Relaxed structures: Fe6GeSi

In Fe6GeSi, one Fe atom in 24 (next to 8 Fe and 4 Ge) was replaced by Mn or Ru. All runs used one cell of 32 atoms, in which the atoms and the lattice relaxed.

Fe6GeSi (P4/mmm), spin-polarized, relaxed in PBEsol:
{"group": "P4/mmm", "cell": {"a": 3.56, "c": 7.097}, "sites": [["Fe", "1a", 0, 0, 0], ["Fe", "1b", 0, 0, 0.5], ["Fe", "4i", 0, 0.5, 0.2547], ["Ge", "1c", 0.5, 0.5, 0], ["Si", "1d", 0.5, 0.5, 0.5]]}

Mn substituting for Fe (next to 8 Fe and 4 Ge) in Fe6GeSi (P4/mmm), 1 in 24, spin-polarized, relaxed in PBEsol:
{"group": "I4/mmm", "cell": {"a": 7.119, "c": 14.21}, "sites": [["Fe", "2b", 0, 0, 0.5], ["Fe", "4c", 0, 0.5, 0], ["Fe", "4d", 0, 0.5, 0.25], ["Fe", "4e", 0, 0, 0.249], ["Fe", "16n", 0, 0.2494, 0.3723], ["Fe", "16n", 0, 0.2513, 0.1277], ["Ge", "8h", 0.25, 0.25, 0.5], ["Mn", "2a", 0, 0, 0], ["Si", "8f", 0.25, 0.25, 0.25]]}

Mn substituting for Fe (next to 8 Fe and 4 Ge) in Fe6GeSi (P4/mmm), 1 in 24, spin-polarized, relaxed in r2SCAN:
{"group": "I4/mmm", "cell": {"a": 7.248, "c": 14.565}, "sites": [["Fe", "2b", 0, 0, 0.5], ["Fe", "4c", 0, 0.5, 0], ["Fe", "4d", 0, 0.5, 0.25], ["Fe", "4e", 0, 0, 0.2496], ["Fe", "16n", 0, 0.249, 0.3725], ["Fe", "16n", 0, 0.2521, 0.1286], ["Ge", "8h", 0.2491, 0.2491, 0], ["Mn", "2a", 0, 0, 0], ["Si", "8f", 0.25, 0.25, 0.25]]}

Ru substituting for Fe (next to 8 Fe and 4 Ge) in Fe6GeSi (P4/mmm), 1 in 24, spin-polarized, relaxed in PBEsol:
{"group": "I4/mmm", "cell": {"a": 7.099, "c": 14.431}, "sites": [["Fe", "2b", 0, 0, 0.5], ["Fe", "4c", 0, 0.5, 0], ["Fe", "4d", 0, 0.5, 0.25], ["Fe", "4e", 0, 0, 0.2509], ["Fe", "16n", 0, 0.2496, 0.3731], ["Fe", "16n", 0, 0.2535, 0.1302], ["Ge", "8h", 0.2493, 0.2493, 0.5], ["Ru", "2a", 0, 0, 0], ["Si", "8f", 0.25, 0.25, 0.25]]}

Ru substituting for Fe (next to 8 Fe and 4 Ge) in Fe6GeSi (P4/mmm), 1 in 24, spin-polarized, relaxed in r2SCAN:
{"group": "I4/mmm", "cell": {"a": 7.272, "c": 14.613}, "sites": [["Fe", "2b", 0, 0, 0.5], ["Fe", "4c", 0, 0.5, 0], ["Fe", "4d", 0, 0.5, 0.25], ["Fe", "4e", 0, 0, 0.2523], ["Fe", "16n", 0, 0.2508, 0.3731], ["Fe", "16n", 0, 0.2512, 0.1299], ["Ge", "8h", 0.2499, 0.2499, 0], ["Ru", "2a", 0, 0, 0], ["Si", "8f", 0.25, 0.25, 0.25]]}
